Relaxed structures from a DFT study of HF adsorbed on Co(0001), with a full layer of H in fcc hollows

They can include metastable forms and reference structures, such as a clean host or a free molecule. Learned potentials proposed many of the starting structures, and made any amorphous part.

A slab (Co64FH17, net moment 115.7 μB), relaxed in r2SCAN+rVV10 with the first 32 atoms held:
82
Lattice="9.8533 0 0 -4.9267 8.5332 0 0 0 24" pbc="T T F"
Co 0 1.422 5
Co 2.463 1.422 5
Co 4.927 1.422 5
Co 7.39 1.422 5
Co -1.232 3.555 5
Co 1.232 3.555 5
Co 3.695 3.555 5
Co 6.158 3.555 5
Co -2.463 5.689 5
Co 0 5.689 5
Co 2.463 5.689 5
Co 4.927 5.689 5
Co -3.695 7.822 5
Co -1.232 7.822 5
Co 1.232 7.822 5
Co 3.695 7.822 5
Co 1.232 0.711 7.001
Co 3.695 0.711 7.001
Co 6.158 0.711 7.001
Co 8.622 0.711 7.001
Co 0 2.844 7.001
Co 2.463 2.844 7.001
Co 4.927 2.844 7.001
Co 7.39 2.844 7.001
Co -1.232 4.978 7.001
Co 1.232 4.978 7.001
Co 3.695 4.978 7.001
Co 6.158 4.978 7.001
Co -2.463 7.111 7.001
Co 0 7.111 7.001
Co 2.463 7.111 7.001
Co 4.927 7.111 7.001
Co -0.024 1.437 9.054
Co 2.439 1.437 9.054
Co 4.902 1.437 9.055
Co 7.365 1.438 9.054
Co -1.257 3.57 9.054
Co 1.207 3.57 9.054
Co 3.671 3.57 9.054
Co 6.135 3.569 9.054
Co -2.487 5.703 9.055
Co -0.025 5.703 9.054
Co 2.44 5.704 9.053
Co 4.902 5.704 9.053
Co -3.719 7.837 9.054
Co -1.256 7.837 9.055
Co 1.207 7.837 9.054
Co 3.671 7.836 9.053
Co 1.208 0.727 11.037
Co 3.672 0.725 11.035
Co 6.134 0.728 11.037
Co 8.599 0.721 11.029
Co -0.021 2.857 11.034
Co 2.438 2.859 11.037
Co 4.906 2.857 11.035
Co 7.365 2.86 11.044
Co -1.257 4.993 11.04
Co 1.215 4.995 11.029
Co 3.67 4.992 11.037
Co 6.133 4.994 11.029
Co -2.485 7.125 11.035
Co -0.025 7.125 11.037
Co 2.441 7.124 11.035
Co 4.903 7.126 11.038
H -0.015 4.285 11.949
H 2.443 0.013 11.959
H 4.907 0.012 11.96
H 7.368 0.01 11.956
H 9.835 0.011 11.962
H 1.211 2.146 11.966
H 3.674 2.146 11.959
H 6.144 2.148 11.971
H 8.598 2.14 11.955
H 2.446 4.278 11.963
H 4.903 4.279 11.955
H 7.367 4.279 11.966
H -1.251 6.409 11.968
H 1.212 6.415 11.959
H 3.676 6.412 11.963
H 6.137 6.415 11.958
H -1.354 3.578 13.582
F -1.211 3.545 14.497

A slab (Co64FH17, net moment 115.7 μB), relaxed in r2SCAN+rVV10 with the first 32 atoms held:
82
Lattice="9.8533 0 0 -4.9267 8.5332 0 0 0 24" pbc="T T F"
Co 0 1.422 5
Co 2.463 1.422 5
Co 4.927 1.422 5
Co 7.39 1.422 5
Co -1.232 3.555 5
Co 1.232 3.555 5
Co 3.695 3.555 5
Co 6.158 3.555 5
Co -2.463 5.689 5
Co 0 5.689 5
Co 2.463 5.689 5
Co 4.927 5.689 5
Co -3.695 7.822 5
Co -1.232 7.822 5
Co 1.232 7.822 5
Co 3.695 7.822 5
Co 1.232 0.711 7.001
Co 3.695 0.711 7.001
Co 6.158 0.711 7.001
Co 8.622 0.711 7.001
Co 0 2.844 7.001
Co 2.463 2.844 7.001
Co 4.927 2.844 7.001
Co 7.39 2.844 7.001
Co -1.232 4.978 7.001
Co 1.232 4.978 7.001
Co 3.695 4.978 7.001
Co 6.158 4.978 7.001
Co -2.463 7.111 7.001
Co 0 7.111 7.001
Co 2.463 7.111 7.001
Co 4.927 7.111 7.001
Co -0.025 1.437 9.054
Co 2.439 1.436 9.053
Co 4.902 1.436 9.054
Co 7.366 1.436 9.054
Co -1.255 3.57 9.054
Co 1.206 3.569 9.053
Co 3.671 3.57 9.053
Co 6.134 3.57 9.053
Co -2.488 5.703 9.054
Co -0.025 5.703 9.054
Co 2.439 5.703 9.053
Co 4.902 5.702 9.053
Co -3.719 7.836 9.053
Co -1.256 7.836 9.054
Co 1.207 7.836 9.054
Co 3.671 7.838 9.053
Co 1.212 0.722 11.027
Co 3.67 0.725 11.04
Co 6.135 0.722 11.032
Co 8.595 0.73 11.045
Co -0.03 2.859 11.043
Co 2.447 2.861 11.028
Co 4.899 2.859 11.037
Co 7.368 2.857 11.031
Co -1.253 4.992 11.033
Co 1.207 4.99 11.036
Co 3.672 4.991 11.035
Co 6.132 4.994 11.037
Co -2.488 7.126 11.039
Co -0.024 7.125 11.034
Co 2.44 7.126 11.036
Co 4.904 7.118 11.029
H 9.825 0.004 11.946
H 1.215 2.157 11.941
H 2.446 0.01 11.965
H 4.905 0.012 11.959
H 7.374 0.013 11.967
H 3.675 2.143 11.965
H 6.133 2.147 11.953
H 8.604 2.143 11.983
H -0.019 4.274 11.967
H 2.444 4.28 11.958
H 4.906 4.278 11.962
H 7.366 4.282 11.953
H -1.252 6.412 11.959
H 1.211 6.412 11.958
H 3.673 6.41 11.959
H 6.14 6.412 11.965
H -0.196 1.569 13.616
F 0.184 1.402 14.445

A slab (Co64FH17, net moment 115.7 μB), relaxed in r2SCAN+rVV10 with the first 32 atoms held:
82
Lattice="9.8533 0 0 -4.9267 8.5332 0 0 0 24" pbc="T T F"
Co 0 1.422 5
Co 2.463 1.422 5
Co 4.927 1.422 5
Co 7.39 1.422 5
Co -1.232 3.555 5
Co 1.232 3.555 5
Co 3.695 3.555 5
Co 6.158 3.555 5
Co -2.463 5.689 5
Co 0 5.689 5
Co 2.463 5.689 5
Co 4.927 5.689 5
Co -3.695 7.822 5
Co -1.232 7.822 5
Co 1.232 7.822 5
Co 3.695 7.822 5
Co 1.232 0.711 7.001
Co 3.695 0.711 7.001
Co 6.158 0.711 7.001
Co 8.622 0.711 7.001
Co 0 2.844 7.001
Co 2.463 2.844 7.001
Co 4.927 2.844 7.001
Co 7.39 2.844 7.001
Co -1.232 4.978 7.001
Co 1.232 4.978 7.001
Co 3.695 4.978 7.001
Co 6.158 4.978 7.001
Co -2.463 7.111 7.001
Co 0 7.111 7.001
Co 2.463 7.111 7.001
Co 4.927 7.111 7.001
Co -0.026 1.437 9.053
Co 2.439 1.436 9.054
Co 4.901 1.436 9.054
Co 7.365 1.437 9.053
Co -1.257 3.569 9.053
Co 1.206 3.57 9.053
Co 3.67 3.57 9.054
Co 6.133 3.57 9.053
Co -2.489 5.704 9.053
Co -0.025 5.704 9.054
Co 2.439 5.703 9.054
Co 4.901 5.703 9.054
Co -3.72 7.836 9.054
Co -1.257 7.837 9.054
Co 1.206 7.836 9.054
Co 3.67 7.836 9.053
Co 1.204 0.727 11.028
Co 3.669 0.726 11.042
Co 6.139 0.727 11.029
Co 8.596 0.725 11.037
Co -0.025 2.86 11.037
Co 2.441 2.858 11.034
Co 4.9 2.857 11.036
Co 7.366 2.858 11.035
Co -1.255 4.986 11.028
Co 1.206 4.993 11.038
Co 3.671 4.992 11.035
Co 6.134 4.994 11.036
Co -2.49 7.126 11.041
Co -0.022 7.124 11.034
Co 2.437 7.125 11.038
Co 4.904 7.123 11.034
H 2.44 0.013 11.965
H 4.909 0.019 11.952
H 7.371 0.011 11.962
H 9.829 0.013 11.956
H 1.208 2.148 11.956
H 3.674 2.141 11.968
H 6.138 2.148 11.958
H 8.601 2.145 11.962
H -0.02 4.277 11.962
H 2.442 4.279 11.959
H 4.906 4.279 11.959
H 7.367 4.277 11.957
H -1.257 6.405 11.95
H 1.21 6.412 11.967
H 3.673 6.412 11.959
H 6.141 6.414 11.968
H -1.38 7.903 13.569
F -1.257 7.802 14.483

A slab (Co64FH17, net moment 115.7 μB), relaxed in r2SCAN+rVV10 with the first 32 atoms held:
82
Lattice="9.8533 0 0 -4.9267 8.5332 0 0 0 24" pbc="T T F"
Co 0 1.422 5
Co 2.463 1.422 5
Co 4.927 1.422 5
Co 7.39 1.422 5
Co -1.232 3.555 5
Co 1.232 3.555 5
Co 3.695 3.555 5
Co 6.158 3.555 5
Co -2.463 5.689 5
Co 0 5.689 5
Co 2.463 5.689 5
Co 4.927 5.689 5
Co -3.695 7.822 5
Co -1.232 7.822 5
Co 1.232 7.822 5
Co 3.695 7.822 5
Co 1.232 0.711 7.001
Co 3.695 0.711 7.001
Co 6.158 0.711 7.001
Co 8.622 0.711 7.001
Co 0 2.844 7.001
Co 2.463 2.844 7.001
Co 4.927 2.844 7.001
Co 7.39 2.844 7.001
Co -1.232 4.978 7.001
Co 1.232 4.978 7.001
Co 3.695 4.978 7.001
Co 6.158 4.978 7.001
Co -2.463 7.111 7.001
Co 0 7.111 7.001
Co 2.463 7.111 7.001
Co 4.927 7.111 7.001
Co -0.025 1.437 9.054
Co 2.438 1.436 9.054
Co 4.902 1.437 9.054
Co 7.365 1.436 9.054
Co -1.256 3.57 9.054
Co 1.206 3.57 9.054
Co 3.67 3.57 9.053
Co 6.133 3.57 9.053
Co -2.488 5.703 9.054
Co -0.025 5.704 9.054
Co 2.438 5.703 9.053
Co 4.902 5.703 9.053
Co -3.72 7.837 9.054
Co -1.256 7.836 9.054
Co 1.206 7.836 9.054
Co 3.67 7.837 9.054
Co 1.209 0.724 11.038
Co 3.669 0.725 11.037
Co 6.136 0.724 11.036
Co 8.596 0.725 11.039
Co -0.025 2.86 11.039
Co 2.443 2.861 11.029
Co 4.902 2.859 11.037
Co 7.361 2.861 11.028
Co -1.254 4.991 11.036
Co 1.205 4.991 11.036
Co 3.671 4.991 11.035
Co 6.134 4.992 11.037
Co -2.488 7.127 11.037
Co -0.024 7.125 11.035
Co 2.438 7.127 11.036
Co 4.902 7.12 11.029
H 2.44 0.013 11.968
H 4.905 0.013 11.959
H 7.372 0.014 11.968
H 9.831 0.006 11.956
H 1.215 2.15 11.956
H 3.676 2.146 11.96
H 6.135 2.146 11.958
H 8.596 2.148 11.957
H -0.021 4.275 11.968
H 2.443 4.281 11.958
H 4.906 4.279 11.961
H 7.368 4.281 11.958
H -1.253 6.412 11.959
H 1.211 6.412 11.96
H 3.673 6.41 11.958
H 6.138 6.41 11.96
H -0.066 1.462 13.561
F -0.059 1.458 14.488

A slab (Co64FH17, net moment 98.7 μB), relaxed in rev-vdW-DF2 with the first 32 atoms held:
82
Lattice="9.8918 0 0 -4.9459 8.5665 0 0 0 24.0936" pbc="T T F"
Co 0 1.428 5.02
Co 2.473 1.428 5.02
Co 4.946 1.428 5.02
Co 7.419 1.428 5.02
Co -1.237 3.569 5.02
Co 1.237 3.569 5.02
Co 3.709 3.569 5.02
Co 6.182 3.569 5.02
Co -2.473 5.711 5.02
Co 0 5.711 5.02
Co 2.473 5.711 5.02
Co 4.946 5.711 5.02
Co -3.709 7.853 5.02
Co -1.237 7.853 5.02
Co 1.237 7.853 5.02
Co 3.709 7.853 5.02
Co 1.237 0.714 7.028
Co 3.709 0.714 7.028
Co 6.182 0.714 7.028
Co 8.656 0.714 7.028
Co 0 2.855 7.028
Co 2.473 2.855 7.028
Co 4.946 2.855 7.028
Co 7.419 2.855 7.028
Co -1.237 4.997 7.028
Co 1.237 4.997 7.028
Co 3.709 4.997 7.028
Co 6.182 4.997 7.028
Co -2.473 7.139 7.028
Co 0 7.139 7.028
Co 2.473 7.139 7.028
Co 4.946 7.139 7.028
Co -0.001 1.428 9.047
Co 2.472 1.429 9.048
Co 4.944 1.428 9.048
Co 7.418 1.428 9.047
Co -1.238 3.569 9.047
Co 1.235 3.57 9.048
Co 3.708 3.57 9.048
Co 6.181 3.57 9.048
Co -2.475 5.712 9.047
Co -0.001 5.712 9.047
Co 2.472 5.712 9.048
Co 4.944 5.712 9.048
Co -3.71 7.853 9.048
Co -1.238 7.853 9.048
Co 1.235 7.853 9.048
Co 3.708 7.853 9.048
Co 1.231 0.717 11.025
Co 3.707 0.715 11.03
Co 6.184 0.717 11.025
Co 8.653 0.715 11.029
Co -0.002 2.856 11.029
Co 2.471 2.857 11.029
Co 4.944 2.857 11.029
Co 7.417 2.856 11.029
Co -1.238 4.993 11.024
Co 1.235 4.998 11.029
Co 3.707 4.998 11.03
Co 6.18 4.998 11.029
Co -2.475 7.14 11.031
Co -0.002 7.14 11.031
Co 2.471 7.139 11.029
Co 4.944 7.139 11.029
H 2.462 0.005 11.947
H 4.948 0.005 11.947
H -1.241 6.421 11.946
H 7.415 0.003 11.951
H 9.886 0.003 11.951
H 1.231 2.145 11.951
H 3.704 2.143 11.953
H 6.178 2.145 11.951
H 8.65 2.144 11.952
H -0.005 4.285 11.951
H 2.468 4.286 11.952
H 4.941 4.286 11.952
H 7.414 4.285 11.95
H -3.712 6.429 11.953
H 1.229 6.429 11.953
H 3.704 6.428 11.952
H -1.204 7.719 13.606
F -1.206 7.756 14.544

A slab (Co64FH17, net moment 100.6 μB), relaxed in vdW-DF2 with the first 32 atoms held:
82
Lattice="10.2031 0 0 -5.1016 8.8362 0 0 0 24.852" pbc="T T F"
Co 0 1.472 5.178
Co 2.55 1.472 5.178
Co 5.102 1.472 5.178
Co 7.652 1.472 5.178
Co -1.276 3.681 5.178
Co 1.276 3.681 5.178
Co 3.826 3.681 5.178
Co 6.377 3.681 5.178
Co -2.55 5.891 5.178
Co 0 5.891 5.178
Co 2.55 5.891 5.178
Co 5.102 5.891 5.178
Co -3.826 8.1 5.178
Co -1.276 8.1 5.178
Co 1.276 8.1 5.178
Co 3.826 8.1 5.178
Co 1.276 0.736 7.25
Co 3.826 0.736 7.25
Co 6.377 0.736 7.25
Co 8.928 0.736 7.25
Co 0 2.945 7.25
Co 2.55 2.945 7.25
Co 5.102 2.945 7.25
Co 7.652 2.945 7.25
Co -1.276 5.155 7.25
Co 1.276 5.155 7.25
Co 3.826 5.155 7.25
Co 6.377 5.155 7.25
Co -2.55 7.363 7.25
Co 0 7.363 7.25
Co 2.55 7.363 7.25
Co 5.102 7.363 7.25
Co -0.003 1.474 9.332
Co 2.548 1.474 9.332
Co 5.098 1.474 9.333
Co 7.649 1.474 9.332
Co -1.279 3.683 9.332
Co 1.272 3.684 9.332
Co 3.824 3.684 9.332
Co 6.374 3.683 9.332
Co -2.554 5.893 9.333
Co -0.003 5.892 9.333
Co 2.548 5.893 9.333
Co 5.099 5.892 9.333
Co -3.829 8.101 9.332
Co -1.278 8.101 9.332
Co 1.272 8.101 9.333
Co 3.823 8.101 9.333
Co 1.269 0.74 11.377
Co 3.824 0.74 11.378
Co 6.373 0.739 11.378
Co 8.922 0.739 11.378
Co -0.006 2.949 11.377
Co 2.546 2.95 11.376
Co 5.098 2.949 11.377
Co 7.648 2.948 11.379
Co -1.28 5.156 11.379
Co 1.271 5.157 11.38
Co 3.821 5.157 11.38
Co 6.372 5.156 11.379
Co -2.555 7.363 11.378
Co -0.004 7.366 11.378
Co 2.546 7.366 11.379
Co 5.096 7.366 11.378
H 2.542 0.007 12.275
H 5.092 0.007 12.27
H 7.644 0.005 12.27
H 10.196 0.008 12.269
H 1.264 2.212 12.265
H 3.821 2.213 12.266
H 6.369 2.214 12.269
H 8.919 2.214 12.269
H -0.008 4.423 12.27
H 2.542 4.423 12.27
H 5.093 4.423 12.27
H 7.644 4.422 12.269
H -1.285 6.63 12.27
H 1.267 6.632 12.27
H 3.818 6.632 12.27
H 6.369 6.63 12.269
H 2.47 0.461 14.118
F 2.415 0.735 15.014
